Relaxed structures from a DFT study of these cases:
- W on Ga's site near the interface of amorphous Al2O3 on amorphous InGaZnO4
- W on Ga's site with added H near the interface of amorphous Al2O3 on amorphous InGaZnO4

They can include metastable forms and reference structures, such as a clean host or a free molecule. Learned potentials proposed many of the starting structures, and made any amorphous part.

A periodic cell (Al52Ga19HIn20O158WZn20), relaxed in r2SCAN:
271
Lattice="11 0 0 0 11 0 0 0 25.6374" pbc="T T T"
O 7.591 9.5 0.176
O 0.299 9.932 0.219
Ga 8.31 3.773 0.304
In 2.579 3.949 0.495
O 5.704 7.186 0.623
Zn 3.591 0.537 0.705
Zn 7.053 0.281 0.762
In 9.422 9.112 1.014
O 5.855 3.243 1.149
Ga 5.696 5.299 1.054
O 8.978 5.351 1.067
In 3.585 7.524 1.082
O 1.405 7.739 1.13
In 10.959 6.165 1.178
O 3.844 5.391 1.307
O 9.095 2.678 1.587
Zn 10.993 2.91 1.649
O 3.316 9.841 1.637
O 0.408 0.983 1.731
O 3.099 2.199 1.653
Zn 1.44 9.652 1.855
O 0.947 4.488 2.144
O 5.788 0.309 2.347
O 8.714 10.684 2.347
Ga 5.72 2.144 2.549
O 9.591 7.583 2.496
O 6.375 5.564 2.834
Zn 8.418 5.852 2.919
Ga 10.293 0.341 3.031
O 4.253 7.706 3.086
Ga 2.788 2.038 3.445
Zn 8.798 2.921 3.477
O 0.307 9.757 3.461
In 4.189 9.899 3.552
O 0.95 6.727 3.661
O 7.098 2.155 3.791
O 4.535 2.732 3.869
Zn 4.918 4.746 3.922
Ga 1.263 4.889 3.954
Ga 10.643 8.006 3.963
In 7.294 10.952 4.076
O 9.363 4.584 4.21
Zn 2.781 7.131 4.206
O 2.851 0.416 4.286
O 1.543 3.026 4.307
In 5.994 7.339 4.269
O 10.03 1.5 4.43
O 3.136 5.217 4.548
O 5.96 9.405 4.475
O 7.907 6.92 4.936
Zn 1.471 10.181 5.029
O 2.842 8.834 5.085
Ga 5.694 2.49 5.441
O 8.7 10.067 5.375
O 6.124 4.301 5.492
Zn 0.056 2.985 5.6
O 10.606 8.176 5.767
O 6.501 0.926 5.875
O 0.791 4.943 5.885
In 8.256 5.015 5.908
O 5.007 6.837 6.101
In 9.688 0.56 6.392
In 2.732 4.134 6.39
O 4.105 2.436 6.543
In 8.579 8.269 6.535
Zn 0.209 6.561 6.725
O 0.722 10.77 6.732
Zn 2.696 0.964 6.868
In 3.767 8.268 6.886
O 9.675 2.655 6.986
O 1.456 2.55 7.093
O 4.063 10.407 7.197
Zn 5.634 5.396 7.289
O 9.327 6.345 7.343
O 1.648 7.697 7.608
In 6.253 10.858 7.595
O 7.385 4.454 7.753
O 6.962 8.874 7.768
Ga 0.686 9.3 7.879
O 8.342 0.45 8.052
O 3.955 4.546 8.12
In 8.027 2.579 8.434
Ga 4.322 2.668 8.481
O 6.007 1.883 8.579
In 0.178 3.03 8.688
O 10.02 9.037 8.687
O 3.175 1.198 8.985
Zn 8.498 5.563 8.96
O 4.081 8.337 9.006
Ga 3.711 10.258 9.058
O 5.877 6.109 9.223
O 1.839 9.792 9.349
O 9.41 3.872 9.593
Zn 2.119 7.63 9.564
In 6.211 8.147 9.568
O 10.771 1.221 9.69
O 5.442 10.494 9.822
In 9.223 10.863 9.867
Zn 1.514 0.605 10.009
O 1.638 3.777 9.995
Ga 4.496 5.225 10.021
Ga 9.886 7.892 10.242
O 8.223 7.027 10.264
O 4.536 3.341 10.358
O 0.394 6.899 10.412
Zn 6.029 1.468 10.526
O 7.997 1.53 10.552
O 3.016 6.257 10.634
Ga 2.885 2.943 11.16
O 9.601 9.391 11.342
In 9.176 2.898 11.534
In 1.103 5.192 11.493
O 2.277 1.285 11.653
Zn 7.328 6.069 11.786
O 3.445 9.077 11.811
Zn 4.885 10.343 11.772
O 5.281 5.949 11.917
O 6.251 8.856 11.878
Ga 3.886 7.209 11.998
O 5.279 1.117 12.276
O 10.964 3.382 12.303
O 8.12 4.477 12.416
O 2.802 4.156 12.525
O 10.354 0.657 12.881
Ga 1.106 1.286 13.049
Ga 10.312 9.774 12.995
O 0.607 8.466 13.33
Ga 2.389 9.145 13.336
Zn 4.378 4.695 13.405
O 7.939 7.438 13.352
H 5.034 7.783 13.436
O 0.471 5.545 13.477
O 2.846 7.197 13.524
Ga 6.01 1.871 13.735
W 6.546 8.462 13.663
O 7.869 2.07 13.811
O 5.907 3.696 13.962
O 1.753 10.782 13.965
Al 0.064 3.93 14.057
Al 7.771 3.966 14.075
O 6.51 10.154 14.331
O 1.01 2.461 14.387
Al 0.771 6.98 14.364
O 9.425 9.893 14.591
In 9.368 1.038 14.911
O 9.461 3.756 14.868
O 7.476 5.444 15.128
O 3.234 9.148 15.095
O 4.193 5.728 15.272
O 10.282 7.162 15.335
O 5.966 7.616 15.342
Al 3.489 7.406 15.382
O 5.39 1.404 15.466
O 1.878 6.677 15.729
Al 2.093 10.383 15.734
O 3.116 3.398 15.831
Al 5.852 5.72 15.908
Al 8.794 6.398 15.932
Al 9.95 8.846 15.896
Al 6.285 10.956 15.928
Al 1.448 2.486 16.123
O 0.683 4.224 16.063
Al 2.404 5 16.11
O 2.31 0.981 16.346
O 0.532 9.597 16.35
O 7.939 0.304 16.371
O 8.393 8.117 16.448
O 10.583 1.854 16.535
Al 4.633 2.757 16.45
Al 9.87 3.573 16.702
O 5.76 4.106 16.805
O 5.614 9.662 16.883
Al 6.727 8.197 17.02
O 9.017 5.163 17.204
O 8.12 2.835 17.27
O 3.907 7.586 17.275
O 6.66 6.368 17.458
Al 7.33 4.374 17.618
O 2.777 10.097 17.643
Al 7.971 1.202 17.887
O 2.54 5.175 17.869
Al 4.223 9.21 17.863
O 4.323 1.929 17.961
O 1.592 2.579 18.079
Al 0.991 9.555 18.101
Al 2.673 1.03 18.18
Al 2.738 6.825 18.395
O 10.377 3.51 18.526
O 6.515 0.532 18.643
O 1.41 7.928 18.592
Al 10.947 1.783 18.675
Al 1.196 4.284 18.707
O 10.262 9.101 18.673
O 0.948 0.201 18.822
O 6.884 8.491 18.779
O 9.385 0.841 18.85
O 0.18 5.74 18.947
Al 7.274 6.757 19.217
Al 9.515 5.034 19.26
Al 10.735 7.435 19.339
O 7.533 4.724 19.35
O 9.004 6.808 19.411
Al 5.146 1.486 19.499
O 4.602 9.284 19.632
Al 9.513 10.305 19.719
Al 6.425 9.942 19.83
O 3.379 0.83 19.9
O 3.507 6.707 19.978
O 1.934 4.227 20.384
O 5.993 6.362 20.378
O 0.518 1.911 20.458
O 6.036 2.77 20.463
O 8.021 10.217 20.562
Al 1.029 0.192 20.741
Al 6.196 4.59 20.8
Al 4.897 7.731 20.782
O 2.092 9.736 20.849
O 5.598 0.316 20.885
O 9.834 4.668 20.978
Al 3.795 10.411 20.983
Al 3.002 5.456 21.106
O 0.15 7.459 21.059
O 10.489 10.393 21.127
Al 1.347 2.983 21.517
O 6.257 8.758 21.467
O 4.431 4.542 21.639
Al 6.638 1.627 21.84
Al 1.696 8.172 21.804
Al 0.112 5.762 21.86
O 3.66 8.286 22.008
O 1.891 6.284 22.192
Al 7.626 9.613 22.177
O 8.297 2.326 22.258
O 7.226 4.843 22.303
Al 8.899 4.179 22.408
O 1.058 0.478 22.55
O 2.75 2.44 22.504
O 0.516 3.989 22.668
O 3.911 10.923 22.779
Al 4.188 3.357 22.931
Al 10.653 10.257 22.906
O 7.009 0.095 23.028
O 9.104 9.079 23.007
O 5.646 2.382 23.134
O 9.817 5.928 23.108
Al 2.524 0.853 23.333
O 0.814 8.875 23.288
O 5.051 6.444 23.531
Al 4.174 7.913 23.642
Al 6.603 5.765 23.695
Al 9.307 7.456 23.769
Al 5.383 10.831 23.785
Al 8.739 1.731 23.887
O 10.039 0.549 24.192
O 9.348 3.542 24.198
O 7.6 7.173 24.177
O 5.385 9.119 24.248
Al 0.127 3.963 24.352
O 4.085 3.48 24.687
O 2.857 8.05 24.767
O 2.187 0.548 24.988
Al 5.737 2.633 25.027
Al 1.072 8.403 25.022
O 6.715 4.618 25.076
O 7.531 1.96 25.183
O 1.014 5.189 25.212
O 10.298 7.673 25.221
Al 6.584 8.227 25.2
O 5.224 0.817 25.252
O 0.627 2.601 25.349
Al 0.481 0.767 25.512

A periodic cell (Al52Ga19HIn20O158WZn20, charge +3, net moment 1 μB), relaxed in r2SCAN:
271
Lattice="11 0 0 0 11 0 0 0 25.6374" pbc="T T T"
O 7.568 9.479 0.23
Ga 8.298 3.756 0.301
O 0.28 9.926 0.257
In 2.584 3.949 0.491
O 5.692 7.179 0.649
Zn 6.962 0.258 0.67
Zn 3.559 0.52 0.678
In 9.408 9.094 1.044
Ga 5.706 5.3 1.059
O 8.976 5.327 1.096
In 10.944 6.152 1.148
In 3.577 7.5 1.085
O 5.871 3.233 1.169
O 1.393 7.719 1.155
O 3.854 5.364 1.369
O 3.123 2.194 1.641
O 9.088 2.658 1.589
Zn 10.984 2.918 1.625
O 3.34 9.817 1.629
O 0.443 1 1.751
Zn 1.464 9.642 1.842
O 0.939 4.489 2.175
O 5.822 0.273 2.357
O 8.787 10.631 2.432
Ga 5.759 2.106 2.544
O 9.63 7.565 2.554
O 6.411 5.559 2.86
Zn 8.466 5.825 2.945
Ga 10.356 0.338 3.05
O 4.294 7.694 3.101
Ga 2.827 2.008 3.418
Zn 8.798 2.9 3.462
O 0.386 9.764 3.493
In 4.276 9.881 3.508
O 7.121 2.099 3.818
O 1.018 6.743 3.764
O 4.577 2.706 3.881
Zn 4.953 4.696 3.863
Ga 1.343 4.898 3.94
Ga 10.718 8.034 3.978
In 7.353 10.899 4.072
O 9.39 4.531 4.249
Zn 2.843 7.155 4.241
O 2.947 0.393 4.25
In 6.036 7.307 4.275
O 1.67 3.031 4.372
O 10.095 1.509 4.455
O 6.026 9.362 4.475
O 3.224 5.23 4.577
O 7.938 6.881 4.996
Zn 1.589 10.202 5.004
O 2.943 8.842 5.149
Ga 5.739 2.405 5.42
O 8.752 10.061 5.43
O 6.205 4.212 5.501
Zn 0.054 3.014 5.569
O 10.7 8.222 5.814
O 6.529 0.852 5.896
O 0.845 4.901 5.867
In 8.325 4.979 5.951
O 5.13 6.857 6.208
In 2.761 4.005 6.287
In 9.733 0.59 6.39
In 8.651 8.247 6.532
O 4.145 2.37 6.592
Zn 0.316 6.542 6.627
O 0.804 10.79 6.71
In 3.836 8.248 6.945
Zn 2.682 0.899 6.999
O 9.682 2.707 6.996
O 1.478 2.524 7.132
Zn 5.682 5.256 7.126
O 9.464 6.312 7.3
O 4.167 10.306 7.329
O 1.752 7.651 7.575
In 6.343 10.831 7.641
O 7.043 8.832 7.788
Ga 0.722 9.257 7.76
O 7.401 4.59 7.872
O 4.022 4.593 8.034
O 8.424 0.468 8.065
Ga 4.373 2.607 8.495
In 8.08 2.625 8.468
O 6.085 1.908 8.591
In 0.257 3.016 8.737
O 10.091 9.029 8.667
Zn 8.816 5.555 8.949
O 3.243 1.128 9.03
Ga 3.814 10.207 9.184
O 4.213 8.271 9.291
O 1.894 9.704 9.261
Zn 1.945 7.57 9.523
O 9.493 3.828 9.646
In 6.395 8.065 9.571
O 10.914 1.201 9.719
Ga 4.212 5.186 9.82
O 5.592 10.496 9.863
In 9.354 10.87 9.851
O 1.731 3.886 9.984
O 5.826 6.04 10
Zn 1.609 0.456 10.091
O 8.296 7.047 10.19
O 4.484 3.377 10.301
O 0.336 6.8 10.349
Ga 9.933 7.948 10.277
Zn 6.135 1.408 10.51
O 8.078 1.484 10.528
O 3.034 6.363 10.71
Ga 2.903 2.966 11.194
Zn 7.197 5.565 11.27
Ga 3.961 7.813 11.425
O 9.852 9.461 11.361
In 1.077 5.198 11.537
O 2.259 1.343 11.686
In 9.238 2.725 11.664
O 5.775 8.534 11.738
O 3.241 9.561 11.666
Zn 5.019 10.417 11.893
O 5.275 1.236 12.223
O 0.038 3.385 12.316
O 8.15 4.401 12.335
O 2.846 4.253 12.503
O 10.219 0.827 12.8
O 5.88 6.113 12.798
Ga 0.98 1.454 12.974
Ga 10.576 9.898 13.056
O 0.77 8.351 13.267
Ga 2.462 9.226 13.331
O 3.854 7.674 13.356
O 7.916 7.818 13.362
O 0.36 5.597 13.457
W 6.215 7.728 13.465
Zn 4.29 4.743 13.56
Ga 5.976 1.946 13.718
O 7.832 2.098 13.756
H 7.354 10.019 13.941
O 1.361 10.738 13.87
O 5.883 3.747 13.986
Al 7.74 4.039 14.031
Al 0.054 3.985 14.121
O 6.393 9.989 14.122
O 1.028 2.521 14.385
Al 0.58 7.003 14.414
O 9.449 9.956 14.514
O 9.406 3.781 14.836
In 9.316 1.098 14.902
O 7.414 5.558 15.052
O 3.091 9.264 15.1
O 4.154 5.702 15.337
Al 3.635 7.52 15.332
O 5.699 7.612 15.293
O 5.315 1.363 15.381
O 1.989 6.723 15.392
O 10.179 7.214 15.429
Al 1.892 10.42 15.718
O 3.096 3.418 15.82
Al 6.18 10.864 15.751
Al 9.796 8.929 15.913
O 0.657 4.301 15.99
Al 2.42 5.064 16.041
Al 5.811 5.621 15.957
Al 8.666 6.446 16.012
Al 1.423 2.53 16.12
O 7.824 0.244 16.256
O 2.246 0.997 16.295
Al 4.58 2.699 16.434
O 8.227 8.187 16.389
O 0.392 9.639 16.369
O 10.544 1.89 16.47
Al 9.796 3.568 16.69
O 5.752 4.031 16.815
O 5.506 9.668 16.815
Al 6.59 8.219 17.026
O 8.083 2.748 17.224
O 8.897 5.123 17.177
O 3.841 7.645 17.249
O 6.585 6.398 17.414
O 2.673 10.126 17.647
Al 7.296 4.24 17.675
Al 7.887 1.106 17.82
O 2.452 5.249 17.797
O 4.266 1.885 17.938
Al 4.135 9.271 17.866
O 1.533 2.602 18.046
Al 0.909 9.566 18.116
Al 2.6 1.024 18.171
Al 2.7 6.866 18.391
O 10.306 3.513 18.497
O 6.451 0.497 18.637
O 1.338 7.928 18.551
Al 10.877 1.796 18.694
Al 1.156 4.313 18.683
O 10.187 9.096 18.672
O 0.874 0.224 18.818
O 9.323 0.809 18.78
O 6.794 8.495 18.768
O 0.108 5.738 18.924
Al 7.205 6.76 19.199
Al 9.46 5.032 19.277
Al 10.675 7.432 19.329
O 7.482 4.707 19.355
O 8.937 6.804 19.362
Al 5.087 1.477 19.499
O 4.536 9.303 19.625
Al 9.456 10.309 19.72
Al 6.365 9.947 19.84
O 3.31 0.842 19.898
O 3.462 6.717 19.963
O 1.905 4.237 20.35
O 5.941 6.358 20.367
O 0.462 1.93 20.454
O 5.981 2.771 20.452
O 7.966 10.219 20.558
Al 0.978 0.205 20.741
Al 6.137 4.59 20.818
Al 4.848 7.738 20.775
O 2.032 9.735 20.838
O 5.54 0.322 20.887
O 9.786 4.679 20.984
O 0.097 7.459 21.046
Al 3.734 10.418 20.981
Al 2.959 5.466 21.1
O 10.435 10.41 21.124
Al 1.319 2.997 21.5
O 6.207 8.761 21.46
O 4.386 4.555 21.647
Al 6.599 1.629 21.834
Al 1.647 8.174 21.801
Al 0.068 5.77 21.866
O 3.615 8.283 22.008
O 1.844 6.292 22.183
Al 7.585 9.607 22.175
O 8.261 2.328 22.259
O 7.184 4.845 22.309
Al 8.856 4.177 22.414
O 1.013 0.485 22.545
O 2.711 2.45 22.507
O 0.489 3.999 22.655
O 3.861 10.92 22.778
Al 4.153 3.362 22.934
Al 10.61 10.257 22.903
O 6.971 0.093 23.024
O 9.065 9.079 23.011
O 5.613 2.385 23.134
O 9.788 5.927 23.127
Al 2.479 0.858 23.326
O 0.772 8.874 23.295
O 5.02 6.448 23.568
Al 4.14 7.918 23.642
Al 6.574 5.769 23.704
Al 9.279 7.461 23.777
Al 5.34 10.829 23.764
Al 8.716 1.722 23.881
O 10.011 0.538 24.209
O 9.329 3.534 24.205
O 7.575 7.172 24.194
Al 0.112 3.953 24.34
O 5.357 9.122 24.26
O 4.075 3.487 24.696
O 2.83 8.047 24.782
O 2.155 0.533 24.983
Al 5.723 2.642 25.021
Al 1.05 8.405 25.027
O 6.702 4.617 25.091
O 5.203 0.813 25.248
O 7.508 1.955 25.181
O 1.011 5.167 25.22
O 10.272 7.671 25.241
Al 6.556 8.224 25.209
O 0.61 2.595 25.35
Al 0.455 0.76 25.515

A periodic cell (Al52Ga19HIn20O158WZn20, charge +1, net moment 1 μB), relaxed in r2SCAN:
271
Lattice="11 0 0 0 11 0 0 0 25.6374" pbc="T T T"
O 7.584 9.496 0.222
Ga 8.301 3.759 0.302
O 0.284 9.934 0.258
In 2.586 3.959 0.495
O 5.715 7.197 0.646
Zn 6.966 0.267 0.686
Zn 3.566 0.528 0.68
Ga 5.709 5.313 1.063
O 8.997 5.328 1.075
In 3.597 7.525 1.074
O 1.407 7.729 1.141
In 9.416 9.099 1.056
O 5.866 3.242 1.159
In 10.965 6.158 1.167
O 3.855 5.394 1.33
O 3.123 2.202 1.633
O 9.08 2.656 1.591
Zn 10.975 2.914 1.631
O 3.34 9.82 1.616
O 0.429 0.996 1.759
Zn 1.465 9.64 1.852
O 0.947 4.472 2.164
O 5.817 0.283 2.348
Ga 5.753 2.118 2.538
O 9.626 7.557 2.542
O 8.786 10.626 2.456
O 6.418 5.57 2.85
Zn 8.462 5.815 2.921
Ga 10.36 0.333 3.079
O 4.331 7.707 3.085
Ga 2.839 2.023 3.418
Zn 8.823 2.878 3.483
O 0.365 9.737 3.483
In 4.281 9.889 3.498
O 1.009 6.718 3.698
O 7.121 2.114 3.791
O 4.582 2.717 3.872
Zn 4.972 4.733 3.927
Ga 1.298 4.872 3.953
Ga 10.704 7.993 3.991
In 7.39 10.927 4.114
O 2.934 0.39 4.22
O 9.384 4.542 4.215
Zn 2.848 7.124 4.18
In 6.089 7.347 4.271
O 1.636 3 4.354
O 10.059 1.466 4.499
O 3.186 5.206 4.544
O 6.021 9.416 4.507
O 7.978 6.917 5.011
Zn 1.576 10.195 4.979
O 2.92 8.826 5.075
Ga 5.769 2.443 5.423
O 6.184 4.256 5.495
O 8.724 10.035 5.524
Zn 0.073 2.927 5.62
O 10.714 8.162 5.81
O 6.701 0.966 5.937
O 0.807 4.87 5.857
In 8.323 4.989 5.924
O 5.12 6.811 6.1
In 2.762 4 6.285
In 9.737 0.514 6.52
O 4.164 2.327 6.532
Zn 0.3 6.489 6.709
In 8.703 8.225 6.651
O 0.826 10.753 6.691
In 3.851 8.229 6.842
Zn 2.686 0.903 6.926
O 1.477 2.521 7.129
O 9.721 2.588 7.069
Zn 5.728 5.33 7.237
O 4.213 10.355 7.205
O 9.426 6.266 7.351
O 1.77 7.586 7.56
In 6.373 10.798 7.565
Ga 0.763 9.183 7.714
O 7.466 4.405 7.767
O 7.014 8.819 7.832
O 3.989 4.488 7.978
O 8.425 0.36 8.235
Ga 4.388 2.547 8.454
In 8.058 2.533 8.504
O 10.121 8.926 8.541
O 6.049 1.734 8.622
In 0.229 3.018 8.751
O 3.183 1.137 8.965
Zn 8.6 5.527 8.991
O 4.14 8.242 8.961
Ga 3.77 10.184 9.032
O 1.901 9.724 9.193
O 5.933 5.957 9.27
In 6.231 7.993 9.533
Zn 2.234 7.602 9.551
O 10.832 1.209 9.733
O 9.475 3.866 9.656
Ga 4.37 5.146 9.726
Zn 1.522 0.457 9.97
O 1.71 3.826 10.012
O 5.269 10.409 10.095
O 8.473 7.091 10.226
Ga 10.149 7.949 10.163
In 9.236 10.933 10.16
O 4.521 3.345 10.251
O 0.585 6.841 10.375
Zn 6.112 1.187 10.576
O 7.997 1.655 10.573
O 3.292 6.269 10.732
Ga 2.947 2.9 11.124
O 10.204 9.452 11.28
O 2.308 1.226 11.638
In 9.156 2.958 11.638
In 1.186 5.197 11.572
O 7.502 10.09 11.618
O 5.935 7.727 11.666
O 3.091 9.171 11.681
Ga 4.095 7.53 11.848
Zn 4.148 10.754 11.865
Zn 7.935 6.394 11.96
O 5.131 1.305 12.263
O 0.019 3.368 12.321
O 8.166 4.627 12.444
O 2.8 4.082 12.515
O 10.19 0.797 12.74
Ga 0.942 1.433 12.896
W 6.818 9.153 12.92
H 5.085 9.436 12.965
Ga 10.623 9.883 13.075
O 7.943 7.817 13.296
O 0.619 8.263 13.418
Ga 2.343 8.95 13.381
O 0.437 5.549 13.52
O 3.416 7.284 13.489
Ga 5.953 2.002 13.703
O 7.805 2.19 13.706
O 1.378 10.678 13.794
O 5.839 3.836 13.895
Zn 4 4.423 13.872
Al 0.054 3.937 14.13
Al 7.722 4.08 14.074
O 6.674 10.302 14.298
O 0.982 2.433 14.375
O 9.506 9.996 14.531
Al 0.563 6.921 14.566
In 9.29 1.119 14.86
O 9.413 3.732 14.861
O 7.441 5.548 15.083
O 3.092 9.225 15.084
O 5.37 1.485 15.423
O 4.079 5.638 15.416
Al 3.712 7.486 15.363
O 5.608 7.56 15.448
O 10.13 7.193 15.514
O 1.941 6.747 15.61
Al 1.895 10.402 15.648
O 3.091 3.402 15.77
Al 6.248 0.015 15.886
Al 5.802 5.771 15.872
Al 9.792 8.94 15.91
O 0.673 4.264 15.995
Al 1.394 2.494 16.114
Al 2.4 5.072 16.119
Al 8.582 6.509 16.103
O 7.904 0.369 16.344
O 2.237 0.971 16.278
O 8.197 8.279 16.397
O 0.413 9.633 16.363
O 10.536 1.893 16.516
Al 4.607 2.78 16.469
Al 9.791 3.584 16.713
O 5.737 4.127 16.789
O 5.479 9.783 16.83
Al 6.497 8.243 16.899
O 8.978 5.166 17.216
O 8.073 2.861 17.276
O 3.848 7.654 17.339
O 6.755 6.356 17.41
Al 7.28 4.399 17.639
O 2.683 10.144 17.682
Al 7.923 1.228 17.884
O 4.264 1.929 17.944
O 2.461 5.218 17.87
Al 4.143 9.288 17.877
O 1.556 2.596 18.043
Al 0.924 9.58 18.099
Al 2.611 1.02 18.156
Al 2.68 6.871 18.408
O 10.348 3.535 18.521
O 6.467 0.564 18.639
O 1.333 7.95 18.59
Al 10.899 1.809 18.678
Al 1.146 4.306 18.724
O 6.711 8.51 18.699
O 10.195 9.127 18.673
O 0.87 0.228 18.829
O 9.331 0.88 18.854
O 0.126 5.76 18.983
Al 7.212 6.828 19.174
Al 9.454 5.061 19.264
Al 10.678 7.463 19.345
O 7.497 4.727 19.368
O 8.941 6.849 19.384
Al 5.091 1.514 19.498
O 4.53 9.339 19.649
Al 9.47 10.339 19.713
Al 6.362 9.964 19.8
O 3.322 0.868 19.898
O 3.446 6.733 19.987
O 5.943 6.387 20.341
O 1.914 4.235 20.382
O 0.482 1.943 20.454
O 5.98 2.8 20.462
O 7.969 10.19 20.52
Al 0.977 0.22 20.742
Al 6.168 4.625 20.792
Al 4.841 7.759 20.759
O 5.559 0.346 20.882
O 2.04 9.762 20.864
O 9.782 4.701 20.983
Al 3.74 10.45 20.975
Al 2.961 5.477 21.114
O 0.094 7.492 21.07
O 10.429 10.435 21.135
Al 1.324 2.997 21.52
O 6.207 8.768 21.457
O 4.399 4.58 21.656
Al 6.603 1.652 21.824
Al 1.655 8.188 21.807
Al 0.065 5.785 21.854
O 3.616 8.284 22.016
O 1.836 6.298 22.192
Al 7.59 9.613 22.15
O 8.265 2.342 22.255
O 7.191 4.865 22.308
Al 8.864 4.192 22.412
O 2.723 2.46 22.519
O 1.014 0.509 22.552
O 0.477 3.997 22.662
O 3.872 10.935 22.776
Al 4.166 3.377 22.93
Al 10.613 10.271 22.907
O 6.989 0.104 23.009
O 9.066 9.089 23.004
O 5.62 2.392 23.135
O 9.795 5.936 23.13
Al 2.486 0.866 23.33
O 0.778 8.896 23.302
O 5.029 6.461 23.587
Al 4.154 7.933 23.64
Al 6.583 5.78 23.707
Al 9.29 7.473 23.775
Al 5.357 10.844 23.754
Al 8.714 1.729 23.876
O 10.008 0.545 24.21
O 9.325 3.54 24.204
O 7.586 7.183 24.191
Al 0.107 3.961 24.347
O 5.372 9.138 24.255
O 4.08 3.496 24.693
O 2.841 8.07 24.775
O 2.156 0.542 24.986
Al 5.724 2.65 25.021
Al 1.056 8.417 25.028
O 6.71 4.627 25.09
O 5.206 0.82 25.241
O 7.508 1.959 25.177
O 1.014 5.173 25.22
O 10.281 7.683 25.24
Al 6.572 8.239 25.202
O 0.6 2.597 25.353
Al 0.455 0.765 25.522
